Relaxed structures from a DFT study of Co substituting for Si at the coincidence interface of Si-terminated CoSi2(111) with N-terminated wurtzite AlN(000-1)

They can include metastable forms and reference structures, such as a clean host or a free molecule. Learned potentials proposed many of the starting structures, and made any amorphous part.

A slab (Al52Co37N52Si71, net moment 8 μB), relaxed in r2SCAN with the first 53 atoms held:
212
Lattice="11.2757 0 0 -5.6379 9.765 0 0 0 33.66" pbc="T T F"
N 0.176 6.709 13.651
N 9.715 0.719 13.846
N 4.488 2.232 13.799
N 7.559 2.936 13.782
N -0.649 3.712 13.794
N 2.351 4.533 13.793
N 5.415 5.24 13.789
N -2.798 5.924 13.778
N 3.19 7.514 13.79
N 6.253 8.213 13.85
N -2.012 8.928 13.806
N 0.988 9.7 13.783
N 1.488 1.466 13.862
Al 6.229 1.706 14.346
Al 3.259 0.918 14.441
Al 9.303 2.517 14.44
Al 4.09 4 14.354
Al 7.144 4.7 14.353
Al -1.04 5.482 14.376
Al 1.856 6.281 14.371
Al 4.889 6.96 14.434
Al -0.272 8.388 14.364
Al 1.117 3.248 14.46
Al -3.301 7.631 14.463
Al 2.716 9.279 14.459
Al 0.179 0.21 14.569
Si 2.111 7.807 16.637
Si -1.71 7.852 16.642
Si 2.057 1.276 16.737
Si 9.616 1.294 16.721
Si 0.177 4.501 16.654
Si 5.817 7.832 16.716
Si 5.848 1.311 16.752
Si 3.943 4.515 16.758
Si 7.682 4.557 16.756
Co 0.189 6.721 16.759
Co 0.189 0.208 17.189
Co 3.943 0.233 17.203
Co 7.775 0.165 17.151
Co -1.701 3.445 17.211
Co 1.996 3.418 17.222
Co 3.966 6.725 17.178
Co -3.564 6.808 17.154
Co 5.824 3.458 17.36
Si -1.681 5.663 17.95
Si 2.048 5.628 17.963
Si 0.211 8.884 17.974
Si 7.712 2.344 18.084
Si 0.158 2.354 18.128
Si 3.924 2.384 18.12
Si 5.842 5.656 18.052
Si -3.567 8.929 18.094
Si 3.972 8.88 18.094
N 3.216 0.968 6.536
N 9.28 2.467 6.5
N -1.122 5.465 6.548
N 4.951 6.968 6.5
N -0.26 8.471 6.539
N 0.176 0.207 6.617
N 6.244 1.714 6.627
N 1.04 3.209 6.616
N 4.081 3.968 6.55
N 7.111 4.72 6.625
N 1.91 6.225 6.621
N -3.29 7.731 6.614
N 2.782 9.23 6.613
Al 9.705 0.783 6.947
Al 4.462 2.233 6.927
Al -0.749 3.721 6.897
Al 5.327 5.244 6.912
Al 0.121 6.737 6.909
Al 3.281 7.458 6.939
Al 6.202 8.173 6.949
Al -1.95 9.019 6.909
Al 1.001 9.681 6.95
Al 1.532 1.44 6.964
Al 7.609 2.947 6.953
Al 2.391 4.451 6.957
Al -2.806 5.96 6.95
N 9.731 0.691 8.894
N 1.466 1.464 8.904
N 4.523 2.202 8.908
N 7.544 2.968 8.904
N -0.668 3.696 8.882
N 2.339 4.465 8.897
N 5.394 5.22 8.901
N -2.875 5.973 8.891
N 0.197 6.716 8.888
N 3.206 7.483 8.887
N 6.26 8.24 8.896
N -2.011 8.961 8.888
N 1.062 9.745 8.892
Al -1.113 5.453 9.343
Al -0.262 8.475 9.348
Al 0.181 0.21 9.448
Al 3.212 0.951 9.394
Al 6.247 1.719 9.431
Al 9.299 2.458 9.382
Al 1.045 3.213 9.432
Al 4.093 3.964 9.384
Al 7.111 4.718 9.427
Al 1.918 6.223 9.404
Al 4.954 6.976 9.384
Al -3.296 7.723 9.428
Al 2.784 9.229 9.428
N 3.204 0.952 11.349
N 9.299 2.456 11.333
N 4.084 3.975 11.339
N -1.12 5.448 11.282
N 1.931 6.23 11.313
N 4.948 6.987 11.337
N -0.27 8.48 11.29
N 2.777 9.241 11.349
N 0.181 0.21 11.376
N 6.243 1.711 11.357
N 1.065 3.21 11.358
N 7.126 4.71 11.352
N -3.302 7.707 11.354
Al 0.175 6.718 11.764
Al 9.723 0.715 11.907
Al 1.482 1.459 11.916
Al 4.498 2.216 11.862
Al 7.564 2.951 11.859
Al -0.674 3.714 11.854
Al 2.351 4.488 11.864
Al 5.39 5.232 11.856
Al -2.831 5.955 11.854
Al 3.212 7.489 11.862
Al 6.249 8.222 11.91
Al -1.998 8.958 11.861
Al 1.026 9.711 11.857
Si -3.57 6.732 19.536
Si 0.191 6.721 19.489
Si 3.954 6.718 19.544
Si 0.186 0.208 19.574
Si 3.947 0.219 19.562
Si 7.716 0.196 19.551
Si -1.692 3.462 19.566
Si 2.055 3.459 19.574
Si 5.821 3.468 19.634
Co 2.049 5.65 20.244
Co -1.665 5.656 20.241
Co 7.716 2.363 20.332
Co 5.831 5.657 20.335
Co -3.568 8.893 20.314
Co 0.19 8.86 20.251
Co 3.95 8.878 20.346
Co 0.188 2.375 20.369
Co 3.93 2.376 20.372
Si 2.065 1.295 21.13
Si 5.831 1.273 21.076
Si 9.584 1.286 21.103
Si 0.195 4.56 21.095
Si 3.931 4.57 21.083
Si 7.727 4.557 21.062
Si -1.683 7.803 21.093
Si 2.068 7.793 21.098
Si 5.828 7.805 21.116
Si -3.559 8.889 22.545
Si 7.713 2.377 22.628
Si -1.666 5.643 22.581
Si 2.066 5.64 22.577
Si 5.82 5.644 22.634
Si 0.2 8.87 22.588
Si 3.947 8.873 22.647
Si 0.204 2.392 22.661
Si 3.939 2.389 22.658
Co 5.848 1.289 23.37
Co 9.574 1.299 23.398
Co 7.724 4.539 23.359
Co 0.205 4.567 23.398
Co 3.933 4.567 23.395
Co -1.718 7.825 23.413
Co 2.066 7.788 23.401
Co 5.875 7.83 23.44
Co 2.071 1.247 23.452
Si 0.123 0.249 24.114
Si 4.03 0.242 24.1
Si -1.68 3.471 24.145
Si 5.835 3.466 24.128
Si -3.553 6.637 24.093
Si 7.707 0.198 24.152
Si 2.07 3.459 24.182
Si 0.182 6.727 24.194
Si 3.96 6.73 24.18
Co -3.557 8.883 24.922
Si 5.811 1.273 25.685
Si 9.62 1.278 25.706
Si 0.204 4.562 25.704
Si 3.944 4.557 25.701
Si 7.719 4.58 25.676
Si -1.614 7.764 25.724
Si 2.07 7.793 25.706
Si 5.774 7.768 25.747
Si 2.076 1.363 25.755
Co 0.25 0.176 26.379
Co 3.907 0.174 26.37
Co 7.715 0.223 26.436
Co -1.693 3.458 26.429
Co 5.848 3.457 26.411
Co -3.557 6.776 26.366
Co 2.078 3.481 26.501
Co 0.204 6.715 26.527
Co 3.944 6.711 26.503
Si 7.712 2.383 27.042
Si 0.154 2.387 27.069
Si 4.004 2.382 27.058
Si -1.703 5.59 27.077
Si 5.859 5.59 27.058
Si 0.225 8.926 27.082
Si 3.927 8.922 27.073
Si 2.074 5.636 27.182

A slab (Al52Co37N52Si71, net moment 7.9 μB), relaxed in r2SCAN with the first 53 atoms held:
212
Lattice="11.2757 0 0 -5.6379 9.765 0 0 0 33.66" pbc="T T F"
N 0.176 6.709 13.651
N 9.715 0.719 13.846
N 4.488 2.232 13.799
N 7.559 2.936 13.782
N -0.649 3.712 13.794
N 2.351 4.533 13.793
N 5.415 5.24 13.789
N -2.798 5.924 13.778
N 3.19 7.514 13.79
N 6.253 8.213 13.85
N -2.012 8.928 13.806
N 0.988 9.7 13.783
N 1.488 1.466 13.862
Al 6.229 1.706 14.346
Al 3.259 0.918 14.441
Al 9.303 2.517 14.44
Al 4.09 4 14.354
Al 7.144 4.7 14.353
Al -1.04 5.482 14.376
Al 1.856 6.281 14.371
Al 4.889 6.96 14.434
Al -0.272 8.388 14.364
Al 1.117 3.248 14.46
Al -3.301 7.631 14.463
Al 2.716 9.279 14.459
Al 0.179 0.21 14.569
Si 2.111 7.807 16.637
Si -1.71 7.852 16.642
Si 2.057 1.276 16.737
Si 9.616 1.294 16.721
Si 0.177 4.501 16.654
Si 5.817 7.832 16.716
Si 5.848 1.311 16.752
Si 3.943 4.515 16.758
Si 7.682 4.557 16.756
Co 0.189 6.721 16.759
Co 0.189 0.208 17.189
Co 3.943 0.233 17.203
Co 7.775 0.165 17.151
Co -1.701 3.445 17.211
Co 1.996 3.418 17.222
Co 3.966 6.725 17.178
Co -3.564 6.808 17.154
Co 5.824 3.458 17.36
Si -1.681 5.663 17.95
Si 2.048 5.628 17.963
Si 0.211 8.884 17.974
Si 7.712 2.344 18.084
Si 0.158 2.354 18.128
Si 3.924 2.384 18.12
Si 5.842 5.656 18.052
Si -3.567 8.929 18.094
Si 3.972 8.88 18.094
N 3.216 0.968 6.537
N 9.28 2.467 6.501
N -1.122 5.465 6.548
N 4.951 6.968 6.501
N -0.26 8.471 6.539
N 0.176 0.207 6.618
N 6.244 1.714 6.628
N 1.04 3.209 6.616
N 4.081 3.968 6.551
N 7.111 4.72 6.626
N 1.91 6.225 6.622
N -3.29 7.731 6.615
N 2.782 9.23 6.614
Al 9.705 0.783 6.947
Al 4.462 2.234 6.927
Al -0.749 3.721 6.897
Al 5.327 5.244 6.912
Al 0.121 6.737 6.909
Al 3.281 7.458 6.939
Al 6.202 8.173 6.949
Al -1.95 9.019 6.909
Al 1.001 9.681 6.95
Al 1.532 1.44 6.965
Al 7.609 2.947 6.953
Al 2.391 4.451 6.957
Al -2.806 5.96 6.951
N 9.731 0.691 8.894
N 1.466 1.464 8.904
N 4.524 2.202 8.909
N 7.544 2.968 8.905
N -0.668 3.696 8.882
N 2.339 4.465 8.897
N 5.394 5.22 8.902
N -2.875 5.973 8.892
N 0.197 6.716 8.889
N 3.206 7.483 8.887
N 6.259 8.24 8.896
N -2.011 8.961 8.888
N 1.062 9.745 8.892
Al -1.113 5.453 9.343
Al -0.262 8.475 9.348
Al 0.181 0.21 9.448
Al 3.212 0.951 9.394
Al 6.247 1.719 9.431
Al 9.299 2.458 9.382
Al 1.045 3.213 9.432
Al 4.093 3.964 9.384
Al 7.111 4.718 9.427
Al 1.918 6.223 9.403
Al 4.954 6.976 9.384
Al -3.296 7.723 9.428
Al 2.784 9.229 9.428
N 3.204 0.952 11.349
N 9.299 2.456 11.333
N 4.084 3.975 11.34
N -1.12 5.448 11.282
N 1.931 6.23 11.313
N 4.948 6.987 11.337
N -0.27 8.48 11.29
N 2.777 9.241 11.35
N 0.181 0.21 11.377
N 6.243 1.71 11.358
N 1.065 3.21 11.358
N 7.126 4.71 11.352
N -3.302 7.707 11.354
Al 0.175 6.718 11.763
Al 9.722 0.715 11.907
Al 1.483 1.459 11.915
Al 4.498 2.216 11.861
Al 7.564 2.951 11.859
Al -0.674 3.714 11.855
Al 2.351 4.488 11.864
Al 5.39 5.232 11.855
Al -2.831 5.955 11.854
Al 3.211 7.489 11.862
Al 6.249 8.222 11.909
Al -1.998 8.958 11.861
Al 1.026 9.71 11.857
Si 0.189 6.721 19.332
Si 7.713 0.205 19.55
Si -3.571 6.73 19.541
Si 3.953 6.715 19.546
Si 0.187 0.207 19.57
Si 3.948 0.219 19.567
Si -1.701 3.463 19.564
Si 2.058 3.459 19.577
Si 5.825 3.466 19.629
Co 7.714 2.366 20.335
Co -1.626 5.676 20.254
Co 2.005 5.673 20.262
Co 5.832 5.651 20.319
Co 0.193 8.818 20.262
Co -3.577 8.898 20.346
Co 3.957 8.891 20.344
Co 0.18 2.364 20.369
Co 3.936 2.375 20.358
Si 2.062 1.29 21.116
Si 5.829 1.267 21.081
Si 9.585 1.285 21.113
Si 0.186 4.477 21.06
Si 3.93 4.57 21.073
Si 7.73 4.564 21.067
Si -1.753 7.843 21.055
Si 2.136 7.84 21.059
Si 5.829 7.81 21.102
Co 0.19 6.723 21.77
Si 3.947 2.381 22.647
Si 7.712 2.38 22.632
Si -1.753 5.602 22.616
Si 2.135 5.6 22.62
Si 5.831 5.643 22.621
Si 0.192 8.966 22.623
Si 0.19 2.439 22.681
Si -3.518 8.867 22.668
Si 3.902 8.863 22.666
Co 2.06 1.293 23.407
Co 5.831 1.317 23.383
Co 9.595 1.289 23.404
Co 3.971 4.546 23.376
Co 7.69 4.542 23.37
Co 0.191 4.688 23.375
Co -1.574 7.743 23.372
Co 1.955 7.74 23.375
Co 5.831 7.819 23.395
Si 3.951 0.217 24.14
Si 7.709 0.214 24.14
Si -1.694 3.466 24.136
Si 2.076 3.469 24.139
Si -3.57 6.72 24.135
Si 3.956 6.721 24.135
Si 0.191 0.211 24.177
Si 5.832 3.468 24.184
Si 0.193 4.468 25.639
Si -1.761 7.852 25.638
Si 2.148 7.852 25.639
Si 2.075 1.299 25.705
Si 5.831 1.309 25.68
Si 9.587 1.299 25.703
Si 3.962 4.548 25.675
Si 7.699 4.549 25.671
Co 0.194 6.724 25.706
Si 5.831 7.806 25.697
Co 3.953 0.204 26.435
Co 7.71 0.203 26.434
Co -1.68 3.474 26.431
Co 2.065 3.474 26.433
Co -3.558 6.728 26.43
Co 3.945 6.727 26.43
Co 0.194 0.213 26.462
Co 5.831 3.469 26.479
Si -1.616 5.68 26.866
Si 2 5.681 26.866
Si 0.192 8.808 26.869
Si 0.192 2.383 27.103
Si 3.946 2.381 27.105
Si 7.716 2.38 27.104
Si 5.832 5.646 27.103
Si -3.566 8.893 27.106
Si 3.953 8.892 27.103

A slab (Al52Co37N52Si71, net moment 8 μB), relaxed in r2SCAN with the first 53 atoms held:
212
Lattice="11.2757 0 0 -5.6379 9.765 0 0 0 33.66" pbc="T T F"
N 0.176 6.709 13.651
N 9.715 0.719 13.846
N 4.488 2.232 13.799
N 7.559 2.936 13.782
N -0.649 3.712 13.794
N 2.351 4.533 13.793
N 5.415 5.24 13.789
N -2.798 5.924 13.778
N 3.19 7.514 13.79
N 6.253 8.213 13.85
N -2.012 8.928 13.806
N 0.988 9.7 13.783
N 1.488 1.466 13.862
Al 6.229 1.706 14.346
Al 3.259 0.918 14.441
Al 9.303 2.517 14.44
Al 4.09 4 14.354
Al 7.144 4.7 14.353
Al -1.04 5.482 14.376
Al 1.856 6.281 14.371
Al 4.889 6.96 14.434
Al -0.272 8.388 14.364
Al 1.117 3.248 14.46
Al -3.301 7.631 14.463
Al 2.716 9.279 14.459
Al 0.179 0.21 14.569
Si 2.111 7.807 16.637
Si -1.71 7.852 16.642
Si 2.057 1.276 16.737
Si 9.616 1.294 16.721
Si 0.177 4.501 16.654
Si 5.817 7.832 16.716
Si 5.848 1.311 16.752
Si 3.943 4.515 16.758
Si 7.682 4.557 16.756
Co 0.189 6.721 16.759
Co 0.189 0.208 17.189
Co 3.943 0.233 17.203
Co 7.775 0.165 17.151
Co -1.701 3.445 17.211
Co 1.996 3.418 17.222
Co 3.966 6.725 17.178
Co -3.564 6.808 17.154
Co 5.824 3.458 17.36
Si -1.681 5.663 17.95
Si 2.048 5.628 17.963
Si 0.211 8.884 17.974
Si 7.712 2.344 18.084
Si 0.158 2.354 18.128
Si 3.924 2.384 18.12
Si 5.842 5.656 18.052
Si -3.567 8.929 18.094
Si 3.972 8.88 18.094
N 3.216 0.968 6.537
N 9.28 2.467 6.5
N -1.122 5.465 6.548
N 4.951 6.968 6.5
N -0.26 8.471 6.538
N 0.175 0.207 6.617
N 6.244 1.714 6.627
N 1.04 3.209 6.615
N 4.081 3.968 6.55
N 7.111 4.72 6.625
N 1.91 6.225 6.621
N -3.29 7.731 6.614
N 2.782 9.23 6.613
Al 9.705 0.783 6.947
Al 4.462 2.234 6.928
Al -0.749 3.721 6.897
Al 5.327 5.244 6.912
Al 0.121 6.737 6.909
Al 3.281 7.458 6.939
Al 6.201 8.173 6.949
Al -1.95 9.019 6.909
Al 1.001 9.681 6.95
Al 1.532 1.44 6.964
Al 7.609 2.947 6.953
Al 2.391 4.451 6.957
Al -2.806 5.96 6.95
N 9.731 0.691 8.893
N 1.466 1.464 8.903
N 4.523 2.202 8.908
N 7.544 2.968 8.904
N -0.668 3.696 8.881
N 2.339 4.465 8.896
N 5.394 5.22 8.901
N -2.875 5.973 8.891
N 0.197 6.716 8.888
N 3.206 7.483 8.886
N 6.259 8.24 8.895
N -2.011 8.962 8.887
N 1.062 9.745 8.892
Al -1.113 5.454 9.343
Al -0.262 8.475 9.348
Al 0.181 0.21 9.448
Al 3.211 0.951 9.395
Al 6.247 1.719 9.431
Al 9.299 2.458 9.382
Al 1.045 3.213 9.432
Al 4.093 3.964 9.385
Al 7.111 4.718 9.427
Al 1.918 6.223 9.403
Al 4.954 6.976 9.384
Al -3.296 7.723 9.428
Al 2.784 9.23 9.428
N 3.203 0.952 11.349
N 9.299 2.456 11.333
N 4.084 3.975 11.339
N -1.12 5.448 11.282
N 1.931 6.23 11.312
N 4.948 6.987 11.337
N -0.27 8.48 11.29
N 2.777 9.241 11.349
N 0.181 0.21 11.376
N 6.243 1.711 11.357
N 1.065 3.21 11.357
N 7.126 4.71 11.351
N -3.302 7.707 11.353
Al 0.175 6.718 11.764
Al 9.723 0.715 11.907
Al 1.482 1.46 11.917
Al 4.498 2.216 11.862
Al 7.564 2.951 11.859
Al -0.674 3.714 11.854
Al 2.351 4.488 11.864
Al 5.39 5.232 11.856
Al -2.832 5.955 11.854
Al 3.211 7.489 11.862
Al 6.249 8.222 11.91
Al -1.998 8.959 11.862
Al 1.026 9.711 11.857
Si 7.715 0.195 19.548
Si 0.191 6.72 19.484
Si 3.953 6.718 19.542
Si -3.572 6.751 19.54
Si 0.19 0.212 19.572
Si 3.942 0.223 19.559
Si 2.054 3.449 19.573
Si -1.685 3.458 19.57
Si 5.812 3.465 19.636
Co 2.047 5.645 20.237
Co -1.668 5.661 20.233
Co 0.183 8.861 20.242
Co 7.715 2.361 20.328
Co 5.83 5.661 20.328
Co -3.568 8.917 20.341
Co 3.953 8.882 20.339
Co 0.198 2.366 20.382
Co 3.92 2.367 20.382
Si 7.726 4.557 21.046
Si 5.827 1.269 21.081
Si 9.586 1.285 21.109
Si 0.188 4.558 21.091
Si 3.931 4.566 21.077
Si -1.68 7.805 21.101
Si 2.064 7.799 21.08
Si 5.824 7.808 21.123
Si 2.066 1.306 21.225
Si 7.711 2.376 22.619
Si -1.677 5.649 22.568
Si 2.065 5.641 22.573
Si 5.829 5.651 22.626
Si -3.559 8.892 22.562
Si 0.192 8.871 22.582
Si 3.955 8.875 22.644
Si 0.195 2.386 22.671
Si 3.943 2.384 22.666
Co 7.723 4.533 23.337
Co 5.861 1.279 23.372
Co 9.556 1.293 23.401
Co 0.183 4.581 23.382
Co 3.949 4.58 23.377
Co -1.702 7.818 23.426
Co 2.066 7.795 23.361
Co 5.857 7.826 23.451
Co 2.071 1.276 23.588
Si 4.02 0.254 24.149
Si 2.067 3.5 24.117
Si 5.836 3.463 24.132
Si -3.558 6.62 24.123
Si 7.706 0.184 24.18
Si 0.127 0.26 24.159
Si -1.686 3.47 24.151
Si 0.198 6.725 24.192
Si 3.944 6.727 24.183
Co -3.556 8.807 24.876
Si 2.073 7.792 25.61
Si 5.833 1.269 25.685
Si 9.593 1.273 25.707
Si 0.213 4.521 25.681
Si 3.933 4.516 25.677
Si 7.717 4.553 25.659
Si -1.597 7.754 25.76
Si 5.759 7.759 25.776
Co 3.797 0.25 26.383
Co 0.36 0.253 26.39
Co 2.075 3.192 26.354
Co -1.707 3.463 26.44
Co 5.858 3.461 26.422
Co -3.558 6.738 26.41
Co 7.711 0.145 26.492
Co 0.291 6.704 26.527
Co 3.867 6.701 26.51
Si 0.106 2.379 27.085
Si 4.048 2.373 27.068
Si 7.71 2.358 27.074
Si 2.076 5.335 27.124
Si -1.684 5.613 27.102
Si 5.842 5.607 27.083
Si 0.055 8.978 27.132
Si 4.09 8.972 27.126
Si -3.556 8.825 27.28

A slab (Al52Co37N52Si71, net moment 8 μB), relaxed in r2SCAN with the first 53 atoms held:
212
Lattice="11.2757 0 0 -5.6379 9.765 0 0 0 33.66" pbc="T T F"
N 0.176 6.709 13.651
N 9.715 0.719 13.846
N 4.488 2.232 13.799
N 7.559 2.936 13.782
N -0.649 3.712 13.794
N 2.351 4.533 13.793
N 5.415 5.24 13.789
N -2.798 5.924 13.778
N 3.19 7.514 13.79
N 6.253 8.213 13.85
N -2.012 8.928 13.806
N 0.988 9.7 13.783
N 1.488 1.466 13.862
Al 6.229 1.706 14.346
Al 3.259 0.918 14.441
Al 9.303 2.517 14.44
Al 4.09 4 14.354
Al 7.144 4.7 14.353
Al -1.04 5.482 14.376
Al 1.856 6.281 14.371
Al 4.889 6.96 14.434
Al -0.272 8.388 14.364
Al 1.117 3.248 14.46
Al -3.301 7.631 14.463
Al 2.716 9.279 14.459
Al 0.179 0.21 14.569
Si 2.111 7.807 16.637
Si -1.71 7.852 16.642
Si 2.057 1.276 16.737
Si 9.616 1.294 16.721
Si 0.177 4.501 16.654
Si 5.817 7.832 16.716
Si 5.848 1.311 16.752
Si 3.943 4.515 16.758
Si 7.682 4.557 16.756
Co 0.189 6.721 16.759
Co 0.189 0.208 17.189
Co 3.943 0.233 17.203
Co 7.775 0.165 17.151
Co -1.701 3.445 17.211
Co 1.996 3.418 17.222
Co 3.966 6.725 17.178
Co -3.564 6.808 17.154
Co 5.824 3.458 17.36
Si -1.681 5.663 17.95
Si 2.048 5.628 17.963
Si 0.211 8.884 17.974
Si 7.712 2.344 18.084
Si 0.158 2.354 18.128
Si 3.924 2.384 18.12
Si 5.842 5.656 18.052
Si -3.567 8.929 18.094
Si 3.972 8.88 18.094
N 3.216 0.968 6.537
N 9.28 2.467 6.5
N -1.122 5.465 6.548
N 4.951 6.968 6.501
N -0.26 8.471 6.539
N 0.175 0.207 6.617
N 6.244 1.714 6.627
N 1.04 3.209 6.616
N 4.081 3.968 6.551
N 7.111 4.72 6.625
N 1.91 6.225 6.621
N -3.29 7.731 6.614
N 2.782 9.23 6.613
Al 9.705 0.783 6.947
Al 4.462 2.233 6.927
Al -0.749 3.721 6.897
Al 5.327 5.244 6.912
Al 0.121 6.737 6.909
Al 3.281 7.458 6.939
Al 6.202 8.173 6.949
Al -1.95 9.019 6.909
Al 1.001 9.681 6.95
Al 1.532 1.44 6.964
Al 7.609 2.947 6.953
Al 2.391 4.451 6.957
Al -2.806 5.96 6.951
N 9.731 0.691 8.894
N 1.466 1.464 8.904
N 4.523 2.202 8.908
N 7.544 2.968 8.904
N -0.668 3.696 8.882
N 2.339 4.465 8.897
N 5.394 5.22 8.902
N -2.875 5.972 8.891
N 0.197 6.716 8.888
N 3.206 7.483 8.887
N 6.259 8.24 8.896
N -2.011 8.961 8.888
N 1.062 9.745 8.892
Al -1.113 5.453 9.343
Al -0.262 8.475 9.348
Al 0.181 0.21 9.448
Al 3.212 0.951 9.394
Al 6.247 1.719 9.431
Al 9.299 2.458 9.382
Al 1.045 3.213 9.432
Al 4.093 3.964 9.385
Al 7.111 4.718 9.427
Al 1.917 6.223 9.403
Al 4.954 6.976 9.384
Al -3.296 7.723 9.428
Al 2.784 9.229 9.428
N 3.204 0.952 11.349
N 9.299 2.456 11.333
N 4.084 3.975 11.34
N -1.12 5.448 11.282
N 1.931 6.23 11.313
N 4.948 6.987 11.337
N -0.27 8.48 11.29
N 2.777 9.241 11.349
N 0.181 0.21 11.376
N 6.243 1.71 11.357
N 1.065 3.21 11.358
N 7.126 4.71 11.352
N -3.302 7.707 11.354
Al 0.175 6.718 11.764
Al 9.723 0.714 11.907
Al 1.482 1.459 11.916
Al 4.498 2.216 11.862
Al 7.564 2.951 11.859
Al -0.674 3.714 11.855
Al 2.351 4.488 11.864
Al 5.39 5.232 11.856
Al -2.832 5.955 11.854
Al 3.211 7.489 11.862
Al 6.249 8.222 11.909
Al -1.998 8.958 11.861
Al 1.026 9.71 11.857
Si 7.716 0.203 19.544
Si -3.559 6.735 19.545
Si 0.19 6.719 19.494
Si 0.187 0.222 19.577
Si 3.946 0.218 19.561
Si -1.698 3.463 19.558
Si 2.053 3.462 19.571
Si 5.826 3.459 19.632
Si 3.943 6.721 19.551
Co 0.192 8.865 20.239
Co 7.721 2.361 20.345
Co -1.653 5.643 20.254
Co 2.034 5.643 20.262
Co 5.833 5.651 20.31
Co -3.565 8.904 20.34
Co 3.945 8.896 20.338
Co 0.181 2.396 20.358
Co 3.928 2.374 20.366
Si 2.071 1.293 21.136
Si 5.827 1.272 21.075
Si 9.578 1.289 21.134
Si 3.936 4.568 21.07
Si 7.725 4.559 21.065
Si -1.682 7.806 21.084
Si 2.064 7.804 21.087
Si 5.83 7.807 21.078
Si 0.189 4.564 21.171
Si 0.189 2.385 22.57
Si 7.716 2.367 22.644
Si -1.684 5.649 22.592
Si 2.065 5.649 22.598
Si 5.829 5.642 22.606
Si -3.562 8.904 22.638
Si 0.194 8.889 22.574
Si 3.948 8.902 22.637
Si 3.941 2.368 22.657
Co 5.829 1.28 23.364
Co 3.967 4.566 23.363
Co 7.69 4.563 23.358
Co -1.69 7.823 23.373
Co 2.073 7.824 23.378
Co 5.831 7.786 23.367
Co 2.044 1.312 23.461
Co 9.61 1.312 23.459
Co 0.19 4.543 23.527
Si 0.188 0.114 24.141
Si -1.748 3.528 24.141
Si 2.128 3.531 24.145
Si -3.564 6.723 24.149
Si 0.191 6.75 24.102
Si 3.957 0.209 24.183
Si 7.701 0.208 24.185
Si 5.829 3.457 24.152
Si 3.949 6.725 24.15
Co 0.191 2.317 24.878
Si 5.831 1.29 25.621
Si 3.946 4.542 25.677
Si 7.714 4.542 25.674
Si -1.666 7.766 25.672
Si 2.051 7.766 25.675
Si 5.83 7.816 25.683
Si 2.15 1.254 25.782
Si 9.51 1.255 25.781
Co 0.192 6.433 26.34
Co 0.192 0.243 26.424
Co -1.534 3.517 26.379
Co 1.921 3.513 26.382
Co -3.587 6.725 26.441
Co 3.973 6.725 26.442
Co 4.039 0.186 26.504
Co 7.623 0.187 26.507
Co 5.831 3.422 26.457
Si 3.835 2.47 27.104
Si 7.827 2.471 27.105
Si -1.784 5.632 27.087
Si 2.167 5.631 27.085
Si 5.832 5.618 27.071
Si 0.192 8.592 27.106
Si -3.568 8.87 27.096
Si 3.956 8.87 27.097
Si 0.193 2.338 27.281
